Relaxed point defects in FeMgO2 (P21/c)

Each is one defect in a periodic cell, named by the atoms that it adds and removes. Nearby atoms may have rearranged, and its site needn't be the most stable one. Unless it was free, the lattice is the bulk crystal's, which may come from another functional.

One Fe vacancy (Fe23Mg24O48, net moment 6 μB), relaxed in r2SCAN+U:
95
Lattice="-8.7211 0 -4.9118 7.1611 6.0011 -4.9537 23.0433 0 -4.9956" pbc="T T T"
O 18.332 5.19 -13.533
Mg 21.884 5.254 -12.4
Fe 19.215 3.798 -12.336
Mg 16.624 5.265 -12.305
O 14.764 2.292 -11.224
O 17.295 3.617 -11.22
O 20.256 5.308 -11.215
O 25.471 5.321 -11.158
O 9.588 5.321 -11.119
O 14.882 5.307 -11.133
O 12.126 3.811 -11.037
Fe 15.651 0.769 -9.91
Mg 13.004 2.242 -9.904
Mg 18.301 2.335 -9.909
Mg 10.356 3.746 -9.907
Mg 5.04 3.756 -9.877
Mg 15.704 3.803 -9.885
Mg 20.881 3.789 -9.927
Fe 2.415 5.237 -9.878
Fe 7.716 5.239 -9.912
Fe 13.017 5.231 -9.908
Fe 23.58 5.244 -9.937
O 11.257 2.199 -8.776
O 16.546 2.2 -8.788
O 21.853 2.192 -8.794
O 8.435 0.69 -8.673
O 13.775 0.69 -8.71
O 5.853 2.199 -8.669
O 8.644 3.706 -8.656
O 13.948 3.668 -8.682
O 24.532 3.657 -8.71
O 19.268 3.635 -8.632
O 3.379 3.7 -8.605
O 11.163 5.194 -8.574
O 21.744 5.208 -8.596
O 0.575 5.206 -8.547
O 5.886 5.199 -8.549
O 16.391 5.194 -8.53
Mg 1.477 0.707 -7.477
Mg 17.361 0.777 -7.45
Fe 17.396 3.793 -7.518
Fe 22.642 3.777 -7.487
Mg 19.958 5.229 -7.524
Mg 6.774 0.746 -7.414
Mg 12.048 0.72 -7.391
Fe -1.176 2.235 -7.383
Fe 4.116 2.246 -7.386
Fe 9.405 2.244 -7.43
Fe 14.703 2.238 -7.433
Fe 20.005 2.232 -7.439
Fe 12.066 3.749 -7.446
Fe 1.479 3.78 -7.428
Fe 6.787 3.763 -7.424
Mg 9.426 5.228 -7.417
Mg 14.702 5.241 -7.421
Mg 4.114 5.271 -7.41
O 15.61 0.823 -6.299
O 20.916 0.791 -6.315
O 10.277 0.858 -6.336
O -0.247 0.818 -6.243
O 5.019 0.839 -6.248
O -3.061 2.314 -6.168
O 2.333 2.329 -6.222
O 7.524 2.317 -6.193
O 12.823 2.314 -6.202
O 18.11 2.325 -6.217
O 7.719 5.312 -6.188
O 13.007 5.318 -6.187
O 4.9 3.738 -6.114
O -0.325 3.799 -6.078
O 10.242 3.82 -6.088
O 15.503 3.799 -6.076
Fe 3.208 0.744 -4.971
Fe 8.536 0.735 -4.954
Fe 13.694 0.707 -4.984
Fe 19.05 0.778 -4.958
Mg 11.125 2.166 -4.982
Mg 0.535 2.257 -4.959
Mg 16.409 2.252 -4.992
Mg 8.49 3.741 -4.955
Fe 5.845 5.23 -4.953
Fe -2.119 0.781 -4.913
Mg 5.858 2.239 -4.919
Mg 3.173 3.781 -4.915
O 3.988 2.187 -3.752
O 9.387 2.194 -3.815
O -3.995 0.675 -3.704
O 1.354 0.747 -3.667
O 6.577 0.691 -3.71
O 6.782 3.682 -3.725
O 12.005 0.876 -3.578
Mg -0.408 0.739 -2.483
Mg 4.901 0.745 -2.47
Fe 2.232 2.235 -2.448
O 3.133 0.798 -1.355
